Relaxed point defects in ZrHf2O6 (P42/mnm)

Each is one defect in a periodic cell, named by the atoms that it adds and removes. Nearby atoms may have rearranged, and its site needn't be the most stable one. Unless it was free, the lattice is the bulk crystal's, which may come from another functional.

One O vacancy (Hf16O47Zr8), loosely relaxed in r2SCAN:
71
Lattice="9.6953 0 0 0 9.6953 0 0 0 9.6983" pbc="T T T"
Zr 0.041 0.04 0
Zr 4.806 0.011 0.002
O 6.324 1.489 0.001
O 3.326 3.326 0
O 8.187 3.358 0
Zr 0.011 4.806 0.001
Zr 4.851 4.849 0.001
O 1.491 6.323 0
O 6.332 6.331 0
O 3.359 8.186 0
O 8.215 8.214 0
O 8.767 0.964 1.623
Hf 2.422 2.421 1.628
Hf 7.261 2.416 1.618
O 5.786 3.891 1.633
O 3.892 5.785 1.632
O 8.751 5.79 1.625
Hf 2.416 7.26 1.618
Hf 7.282 7.28 1.607
O 5.791 8.749 1.624
O 0.963 8.763 1.622
O 3.892 0.955 1.654
O 0.956 3.893 1.654
Hf 0.01 0.009 3.227
O 1.479 1.477 3.223
O 6.328 1.465 3.216
O 3.374 3.376 3.214
O 8.212 3.371 3.212
Hf 9.683 4.849 3.229
Hf 4.857 4.857 3.23
O 1.467 6.327 3.217
O 6.328 6.329 3.21
O 3.371 8.211 3.211
O 8.225 8.227 3.209
Hf 4.852 9.683 3.229
O 3.918 0.928 4.848
O 8.768 0.934 4.849
Zr 2.434 2.433 4.85
Zr 7.273 2.422 4.849
O 0.929 3.917 4.85
O 5.783 3.917 4.848
O 3.918 5.782 4.849
O 8.756 5.781 4.849
Zr 2.422 7.272 4.848
Zr 7.281 7.279 4.849
O 0.935 8.767 4.849
O 5.782 8.755 4.849
Hf 0.011 0.01 6.472
O 1.478 1.479 6.475
O 6.328 1.466 6.481
O 3.377 3.373 6.485
O 8.212 3.37 6.487
Hf 4.859 4.856 6.467
Hf 9.683 4.85 6.468
O 1.467 6.327 6.482
O 6.329 6.328 6.488
O 3.372 8.21 6.486
O 8.228 8.225 6.489
Hf 4.849 9.683 6.468
O 3.895 0.956 8.045
O 0.956 3.893 8.045
O 8.764 0.961 8.076
Hf 2.421 2.422 8.072
Hf 7.261 2.416 8.08
O 5.785 3.891 8.066
O 3.892 5.784 8.066
O 8.751 5.789 8.074
Hf 2.417 7.26 8.08
Hf 7.282 7.281 8.091
O 0.965 8.766 8.076
O 5.79 8.75 8.074

One O vacancy (Hf16O47Zr8, charge -2, atomic moments summing to 1.4 μB), loosely relaxed in r2SCAN:
71
Lattice="9.6953 0 0 0 9.6953 0 0 0 9.6983" pbc="T T T"
O 8.198 3.358 0.007
Zr 4.829 4.826 0
Zr 9.667 4.873 0.005
O 6.347 6.346 0.012
O 3.358 8.199 0.007
O 8.214 8.212 0.009
Zr 4.872 9.669 0.005
O 3.939 0.987 1.531
O 0.99 3.942 1.53
Hf 7.256 2.413 1.617
O 5.823 3.915 1.629
O 3.916 5.822 1.629
Hf 2.415 7.254 1.617
Hf 7.284 7.284 1.637
O 8.765 0.965 1.653
Hf 2.384 2.385 1.681
O 8.752 5.781 1.667
O 0.966 8.765 1.654
O 5.781 8.753 1.666
O 3.41 3.408 3.14
Hf 0.064 0.063 3.242
Hf 4.716 0.071 3.235
O 6.28 1.498 3.203
O 8.222 3.34 3.22
Hf 0.071 4.716 3.234
Hf 4.838 4.837 3.233
O 1.498 6.28 3.203
O 6.33 6.329 3.216
O 3.34 8.222 3.22
O 8.235 8.236 3.22
Zr 2.292 2.291 4.686
O 8.716 0.912 4.849
O 5.79 3.918 4.848
O 3.918 5.789 4.847
O 8.772 5.766 4.82
Zr 2.397 7.236 4.85
Zr 7.282 7.28 4.838
O 0.915 8.717 4.848
O 5.766 8.771 4.819
O 3.95 0.965 4.925
Zr 7.236 2.395 4.851
O 0.964 3.949 4.924
Hf 0.018 0.018 6.459
O 6.333 1.469 6.503
O 3.391 3.395 6.525
O 8.215 3.36 6.473
Hf 4.812 4.813 6.462
Hf 9.682 4.85 6.458
O 1.469 6.333 6.503
O 6.326 6.327 6.479
O 3.362 8.213 6.473
O 8.218 8.218 6.489
Hf 4.851 9.678 6.457
O 1.439 1.441 6.567
Hf 2.452 2.451 8.047
O 3.911 0.929 8.068
O 8.734 0.937 8.07
Hf 7.282 2.428 8.082
O 0.929 3.911 8.069
O 5.821 3.91 8.064
O 3.911 5.82 8.066
O 8.736 5.808 8.054
Hf 2.429 7.281 8.083
Hf 7.265 7.265 8.079
O 0.939 8.735 8.069
O 5.809 8.736 8.056
Zr 0.025 0.023 9.696
O 1.479 1.481 9.687
O 6.368 1.474 9.692
O 3.38 3.379 9.683
O 1.474 6.369 9.692

One O vacancy (Hf16O47Zr8, charge -4), loosely relaxed in r2SCAN:
71
Lattice="9.6953 0 0 0 9.6953 0 0 0 9.6983" pbc="T T T"
O 1.49 1.49 0.018
O 3.405 3.41 0.012
O 8.185 3.365 0.012
Zr 4.851 4.851 0.005
Zr 9.642 4.89 0.018
O 6.357 6.36 0.002
O 3.366 8.186 0.012
O 8.224 8.221 0.011
Zr 4.889 9.644 0.018
O 3.97 1.033 1.46
O 1.035 3.972 1.46
O 8.791 1.001 1.644
Hf 7.255 2.383 1.618
O 5.829 3.921 1.63
O 3.922 5.829 1.631
Hf 2.384 7.255 1.617
O 1.003 8.794 1.644
Hf 2.378 2.379 1.724
O 8.741 5.756 1.677
Hf 7.291 7.291 1.659
O 5.756 8.742 1.676
Hf 4.583 0.124 3.232
O 6.214 1.514 3.175
O 8.198 3.316 3.231
O 3.4 3.395 3.163
Hf 0.124 4.582 3.23
Hf 4.832 4.831 3.238
O 1.513 6.215 3.174
O 6.329 6.327 3.232
O 3.316 8.198 3.232
O 8.228 8.23 3.192
Hf 0.208 0.205 3.288
Zr 2.207 2.209 4.704
O 8.557 0.829 4.82
Zr 7.182 2.336 4.844
O 8.788 5.752 4.819
Zr 2.337 7.181 4.843
Zr 7.346 7.341 4.814
O 0.831 8.558 4.817
O 5.751 8.789 4.816
O 5.773 3.912 4.852
O 3.912 5.77 4.851
O 3.953 1.004 4.98
O 1.005 3.954 4.978
Hf 0.091 0.092 6.34
O 8.216 3.335 6.448
O 3.336 8.214 6.448
O 6.307 1.473 6.536
Hf 4.833 4.832 6.465
Hf 9.662 4.841 6.454
O 1.472 6.309 6.536
O 6.339 6.343 6.47
O 8.234 8.232 6.496
Hf 4.844 9.657 6.452
O 3.422 3.425 6.584
O 1.468 1.484 6.654
O 8.758 0.961 8.05
O 8.724 5.807 8.046
O 5.809 8.727 8.048
O 0.966 8.764 8.047
O 3.91 0.92 8.082
Hf 7.306 2.419 8.079
Hf 2.494 2.491 8.088
O 0.921 3.913 8.084
O 5.848 3.929 8.071
O 3.929 5.849 8.071
Hf 2.42 7.305 8.078
Hf 7.282 7.282 8.057
Zr 0.036 0.035 9.672
O 6.396 1.45 9.68
O 1.449 6.398 9.68

One O vacancy (Hf16O47Zr8, charge -3, atomic moments summing to 0.7 μB), loosely relaxed in r2SCAN:
71
Lattice="9.6953 0 0 0 9.6953 0 0 0 9.6983" pbc="T T T"
Zr 0.022 0.021 0.004
O 1.474 1.476 0.008
O 8.191 3.359 0.015
Zr 4.825 4.823 0.002
Zr 9.651 4.888 0.014
O 6.345 6.346 0.013
O 3.358 8.192 0.016
O 8.213 8.212 0.008
Zr 4.888 9.653 0.015
O 3.977 1.041 1.464
O 1.043 3.98 1.464
Hf 7.245 2.398 1.619
O 5.82 3.914 1.628
O 3.914 5.819 1.629
Hf 2.398 7.244 1.618
O 8.772 0.974 1.656
Hf 2.372 2.373 1.719
O 8.748 5.768 1.673
Hf 7.294 7.294 1.652
O 5.768 8.749 1.671
O 0.972 8.771 1.656
Hf 4.609 0.127 3.228
O 6.252 1.505 3.199
O 8.209 3.325 3.224
O 3.417 3.413 3.154
Hf 0.127 4.609 3.227
Hf 4.841 4.84 3.234
O 1.503 6.253 3.199
O 6.33 6.33 3.221
O 3.324 8.21 3.224
O 8.24 8.241 3.217
Hf 0.146 0.145 3.253
Zr 2.267 2.268 4.662
Zr 7.211 2.369 4.849
O 8.778 5.757 4.816
Zr 2.37 7.21 4.847
Zr 7.307 7.305 4.819
O 5.755 8.778 4.814
O 8.706 0.906 4.852
O 5.784 3.913 4.851
O 3.913 5.782 4.851
O 0.909 8.707 4.852
O 3.967 1.008 4.97
O 1.007 3.967 4.97
Hf 4.853 9.665 6.45
Hf 0.022 0.023 6.458
O 6.34 1.463 6.518
O 8.21 3.353 6.46
Hf 4.813 4.813 6.463
Hf 9.667 4.853 6.451
O 1.461 6.342 6.518
O 6.325 6.327 6.474
O 3.355 8.208 6.46
O 8.221 8.221 6.495
O 1.438 1.44 6.566
O 3.398 3.402 6.552
O 8.727 5.813 8.049
O 5.813 8.729 8.049
O 3.9 0.915 8.068
O 8.742 0.942 8.072
Hf 7.293 2.434 8.083
Hf 2.453 2.453 8.058
O 0.915 3.901 8.07
O 5.831 3.916 8.066
O 3.916 5.831 8.067
Hf 2.435 7.292 8.083
Hf 7.254 7.254 8.074
O 0.944 8.744 8.071
O 6.392 1.46 9.681
O 3.385 3.385 9.672
O 1.461 6.392 9.681

One O vacancy (Hf16O47Zr8, charge -1, atomic moments summing to 0.7 μB), loosely relaxed in r2SCAN:
71
Lattice="9.6953 0 0 0 9.6953 0 0 0 9.6983" pbc="T T T"
O 6.334 1.48 0.006
O 1.48 6.335 0.006
O 6.347 6.349 0.006
O 8.215 8.211 0.007
O 3.884 0.936 1.617
Hf 2.421 2.422 1.609
Hf 7.261 2.418 1.618
O 0.935 3.884 1.616
O 5.816 3.911 1.628
O 3.912 5.815 1.628
O 8.748 5.787 1.64
Hf 2.42 7.26 1.618
Hf 7.283 7.283 1.629
O 5.787 8.748 1.639
O 8.766 0.965 1.655
O 0.967 8.767 1.655
O 3.391 3.385 3.141
Hf 0.046 0.043 3.238
Hf 4.814 0.003 3.232
O 6.296 1.481 3.206
O 8.203 3.364 3.216
Hf 0.003 4.813 3.231
Hf 4.829 4.828 3.231
O 1.482 6.295 3.205
O 6.328 6.326 3.213
O 3.364 8.203 3.217
O 8.225 8.228 3.221
O 8.721 0.917 4.846
Zr 2.316 2.315 4.763
Zr 7.253 2.411 4.848
O 0.907 3.889 4.85
O 5.788 3.918 4.845
O 3.918 5.786 4.844
O 8.766 5.773 4.844
Zr 2.411 7.251 4.848
Zr 7.272 7.27 4.845
O 0.915 8.717 4.846
O 5.773 8.765 4.843
O 3.888 0.906 4.851
Hf 0.014 0.013 6.453
O 6.304 1.475 6.485
O 3.387 3.392 6.508
O 8.215 3.353 6.485
Hf 4.825 4.825 6.46
Hf 9.689 4.831 6.461
O 1.477 6.303 6.486
O 6.326 6.326 6.486
O 3.354 8.214 6.484
O 8.215 8.218 6.487
Hf 4.833 9.688 6.461
O 1.438 1.446 6.595
Hf 2.456 2.456 8.043
O 3.91 0.943 8.066
O 8.721 0.928 8.07
Hf 7.263 2.412 8.082
O 0.942 3.911 8.068
O 5.811 3.905 8.064
O 3.907 5.812 8.065
O 8.741 5.79 8.056
Hf 2.413 7.262 8.081
Hf 7.276 7.277 8.078
O 0.931 8.723 8.068
O 5.789 8.742 8.058
Zr 0.022 0.022 9.692
O 1.49 1.489 9.68
O 8.2 3.347 9.695
O 3.379 3.382 9.693
Zr 9.681 4.844 9.694
Zr 4.854 4.852 9.694
O 3.348 8.199 9.695
Zr 4.842 9.682 9.696

One O vacancy (Hf32O95Zr16, charge +2), loosely relaxed in r2SCAN:
143
Lattice="-9.6953 -9.6953 0 9.6953 -9.6953 0 0 -9.6953 9.6983" pbc="T T T"
Zr 0.02 -19.369 0.004
O -1.489 -16.046 0.001
Zr -4.845 -14.539 0.006
O -6.351 -11.184 0.001
O -1.487 -11.181 0.012
O 3.357 -11.202 0.002
O 8.215 -11.175 0.036
Zr -0.01 -9.705 0.007
Zr 4.843 -9.7 0.004
O 1.478 -8.216 0.047
O 6.354 -8.226 0.011
O -1.507 -6.338 0.002
O 3.353 -6.341 0.016
Zr -0.006 -4.852 0.004
O 1.468 -3.34 0.011
Hf 2.576 -16.813 1.408
Hf -2.427 -16.96 1.621
O -3.897 -15.491 1.638
O -5.797 -13.592 1.638
O -0.941 -13.607 1.633
O 3.866 -13.65 1.622
Hf 7.211 -12.179 1.579
Hf -7.266 -12.122 1.621
Hf -2.431 -12.125 1.624
Hf 2.412 -12.126 1.615
O 0.94 -10.653 1.634
O 5.785 -10.669 1.637
O -3.912 -10.635 1.633
O -0.959 -8.755 1.634
O 3.901 -8.752 1.639
Hf -2.432 -7.283 1.615
Hf 2.431 -7.263 1.645
O -3.955 -5.828 1.622
O 0.943 -5.793 1.639
O -0.975 -3.909 1.637
O -0.877 -18.407 1.696
O 0.952 -15.564 1.653
O -8.713 -10.572 1.695
O -5.871 -8.742 1.654
O -1.556 -20.946 3.215
Hf -0.205 -19.595 3.234
O -3.349 -17.947 3.213
O 3.286 -16.104 3.214
O -6.316 -16.011 3.212
O -1.49 -16.008 3.215
Hf 4.821 -14.569 3.228
Hf -4.84 -14.535 3.231
Hf -0.004 -14.55 3.233
O -3.37 -13.065 3.213
O 1.476 -13.088 3.212
O 6.277 -13.113 3.211
O -8.253 -13.044 3.213
O -6.313 -11.185 3.215
O -1.482 -11.176 3.213
O 3.374 -11.198 3.213
Hf -4.856 -9.698 3.233
Hf -0.006 -9.7 3.231
Hf 4.837 -9.707 3.231
O -3.394 -8.218 3.213
O 1.472 -8.222 3.214
O -1.503 -6.321 3.213
Hf -0.012 -4.858 3.231
O 0.967 -20.258 4.793
O 3.848 -18.451 4.835
O -0.868 -18.424 4.793
Zr -2.43 -16.96 4.846
O -3.911 -15.475 4.844
O 0.939 -15.541 4.834
O -5.781 -13.606 4.844
O 8.733 -13.619 4.847
Zr -7.265 -12.124 4.846
Zr -2.43 -12.124 4.839
Zr 2.411 -12.125 4.85
O 5.771 -10.656 4.846
O 0.926 -10.64 4.848
O -0.946 -8.769 4.848
O 3.916 -8.765 4.844
Zr -2.43 -7.283 4.85
Zr 2.434 -7.261 4.814
O 0.93 -5.778 4.844
O 5.721 -15.512 4.862
O 3.878 -13.669 4.862
O -0.925 -13.62 4.85
Zr 7.203 -12.187 4.891
O -3.926 -10.619 4.85
Zr 2.591 -16.799 5.052
O -1.468 -20.858 6.445
O 1.467 -8.227 6.437
Hf -0.005 -24.243 6.459
O 1.456 -22.749 6.474
O 3.359 -20.867 6.483
Hf -4.853 -19.395 6.459
Hf 0.024 -19.366 6.458
Hf 4.837 -19.404 6.474
O -3.359 -17.933 6.474
O 1.51 -17.879 6.474
O 6.305 -17.918 6.487
O -6.326 -16.02 6.466
O -1.477 -16.031 6.483
O 8.203 -16.019 6.481
Hf -0.014 -14.552 6.474
Hf -4.843 -14.537 6.458
Hf 4.888 -14.502 6.5
O -3.361 -13.055 6.49
O 1.472 -13.084 6.487
O 6.327 -13.062 6.523
O -1.471 -11.166 6.471
O 3.371 -11.187 6.481
Hf -0.008 -9.702 6.456
O 3.405 -15.985 6.612
O 3.905 -23.283 8.05
Hf -7.307 -17.001 7.985
O -3.892 -15.485 8.049
O 0.938 -25.199 8.051
O -0.948 -23.289 8.067
Hf -2.39 -21.779 8.105
Hf 2.414 -21.82 8.081
O -3.899 -20.337 8.068
O 0.953 -20.32 8.051
O 5.797 -20.336 8.057
O -5.809 -18.452 8.051
O 3.883 -18.452 8.074
O -0.93 -18.437 8.051
O 8.765 -18.439 8.073
Hf -2.43 -16.976 8.081
Hf 7.264 -16.975 8.082
O 0.938 -15.506 8.073
O 5.804 -15.485 8.076
O -0.947 -13.593 8.057
O 3.904 -13.586 8.077
Hf -2.389 -12.084 8.056
Hf 2.414 -12.126 8.082
O 0.951 -10.625 8.073
Hf 2.381 -17.008 8.175
O -6.302 -15.997 9.576
Zr -0.018 -24.245 9.687
O 1.484 -22.765 9.695
O -3.348 -22.738 9.691
Zr -4.855 -19.407 9.687
O -8.172 -17.866 9.697
O -3.376 -17.906 9.695
Zr -4.802 -14.496 9.663
O -3.352 -13.046 9.66

One O vacancy (Hf32O95Zr16, charge +1, atomic moments summing to 0.4 μB), loosely relaxed in r2SCAN:
143
Lattice="-9.6953 -9.6953 0 9.6953 -9.6953 0 0 -9.6953 9.6983" pbc="T T T"
Zr -4.844 -14.54 0.003
O 1.49 -13.059 -0.001
O -1.486 -11.182 0.005
O 3.36 -11.192 0
O 8.212 -11.179 0.013
Zr -0.002 -9.698 0.003
Zr 4.846 -9.695 0.002
O -3.363 -8.205 -0.001
O 1.487 -8.208 0.015
O 6.347 -8.213 0.004
O -1.496 -6.335 0
O 3.359 -6.337 0.005
Zr 0.001 -4.849 0.002
O 1.482 -3.349 0.003
Hf 2.493 -16.898 1.52
Hf -2.424 -16.963 1.617
O -3.896 -15.49 1.635
O 0.949 -15.522 1.639
O -5.794 -13.592 1.636
O -0.942 -13.599 1.635
O 3.893 -13.614 1.63
Hf -7.267 -12.12 1.617
Hf -2.425 -12.121 1.619
Hf 2.421 -12.12 1.616
Hf 7.251 -12.14 1.597
O 5.795 -10.653 1.635
O -3.903 -10.638 1.635
O 0.947 -10.646 1.635
O -5.827 -8.747 1.639
O -0.951 -8.749 1.635
O 3.902 -8.748 1.636
Hf -2.425 -7.275 1.616
Hf 2.429 -7.267 1.624
O -3.918 -5.802 1.629
O 0.947 -5.793 1.636
O -0.957 -3.901 1.635
O -0.91 -18.421 1.66
O -8.726 -10.606 1.66
O -1.497 -20.888 3.214
Hf -0.095 -19.487 3.234
O -3.361 -17.925 3.212
O 3.333 -16.058 3.212
O -6.32 -16.016 3.212
O -1.486 -16.009 3.214
Hf 0.001 -14.552 3.233
Hf -4.843 -14.539 3.23
Hf 4.843 -14.549 3.232
O -8.229 -13.057 3.213
O -3.369 -13.065 3.213
O 1.48 -13.077 3.212
O 6.31 -13.081 3.212
O -6.314 -11.182 3.214
O -1.476 -11.172 3.213
O 3.375 -11.181 3.213
Hf -4.856 -9.695 3.233
Hf 0 -9.696 3.23
Hf 4.846 -9.698 3.231
O -3.381 -8.216 3.212
O 1.478 -8.217 3.213
O -1.485 -6.321 3.213
Hf -0.002 -4.85 3.231
O 0.953 -20.293 4.826
O 3.887 -18.455 4.845
O -0.902 -18.438 4.827
Zr -2.425 -16.963 4.848
O -3.91 -15.475 4.846
O 0.936 -15.504 4.845
O -5.779 -13.606 4.846
O -0.928 -13.612 4.847
O 8.753 -13.61 4.848
Zr -7.267 -12.121 4.848
Zr -2.424 -12.12 4.844
Zr 2.42 -12.12 4.849
O -3.917 -10.623 4.847
O 0.933 -10.632 4.847
O 5.781 -10.638 4.848
O -0.937 -8.763 4.847
O 3.917 -8.762 4.846
Zr -2.425 -7.275 4.849
Zr 2.429 -7.267 4.836
O 0.934 -5.779 4.846
Zr 2.502 -16.889 4.935
O 5.761 -15.487 4.853
O 3.904 -13.63 4.853
Zr 7.247 -12.144 4.871
Hf 0.001 -24.24 6.463
O 1.47 -22.756 6.48
O -1.469 -20.861 6.47
O 3.37 -20.868 6.485
Hf -4.849 -19.39 6.463
Hf 0.017 -19.374 6.462
Hf 4.846 -19.397 6.468
O -3.365 -17.921 6.48
O 1.492 -17.898 6.484
O 6.318 -17.915 6.484
O -6.32 -16.016 6.475
O -1.477 -16.021 6.485
O 3.382 -16.01 6.523
O 8.214 -16.017 6.483
Hf -4.842 -14.537 6.461
Hf -0.007 -14.545 6.468
Hf 4.872 -14.519 6.478
O -3.365 -13.061 6.487
O 1.476 -13.073 6.484
O 6.329 -13.062 6.498
O -1.472 -11.167 6.477
O 3.374 -11.177 6.483
Hf -0.001 -9.696 6.461
O 1.474 -8.221 6.467
Hf -7.282 -16.978 8.031
O 0.948 -25.188 8.058
O -0.945 -23.288 8.063
O 3.903 -23.288 8.059
Hf -2.405 -21.796 8.095
Hf 2.42 -21.816 8.081
O -3.897 -20.336 8.063
O 0.951 -20.331 8.059
O 5.799 -20.336 8.06
O -5.797 -18.443 8.059
O -0.94 -18.441 8.059
O 3.897 -18.444 8.066
O 8.755 -18.441 8.066
Hf -2.424 -16.97 8.081
Hf 2.405 -16.986 8.123
Hf 7.27 -16.97 8.08
O -3.897 -15.488 8.059
O 0.947 -15.493 8.066
O 5.798 -15.489 8.066
O -0.946 -13.593 8.061
O 3.902 -13.593 8.066
Hf -2.405 -12.101 8.067
Hf 2.421 -12.121 8.08
O 0.95 -10.636 8.066
O -1.49 -25.731 9.696
Zr -0.007 -24.239 9.693
O -3.352 -22.743 9.694
O -6.34 -20.881 9.696
Zr -9.681 -19.377 9.697
Zr -4.848 -19.398 9.694
O -8.189 -17.886 9.689
O -6.327 -16.022 9.663
Zr -4.823 -14.518 9.683
O -3.352 -13.047 9.684
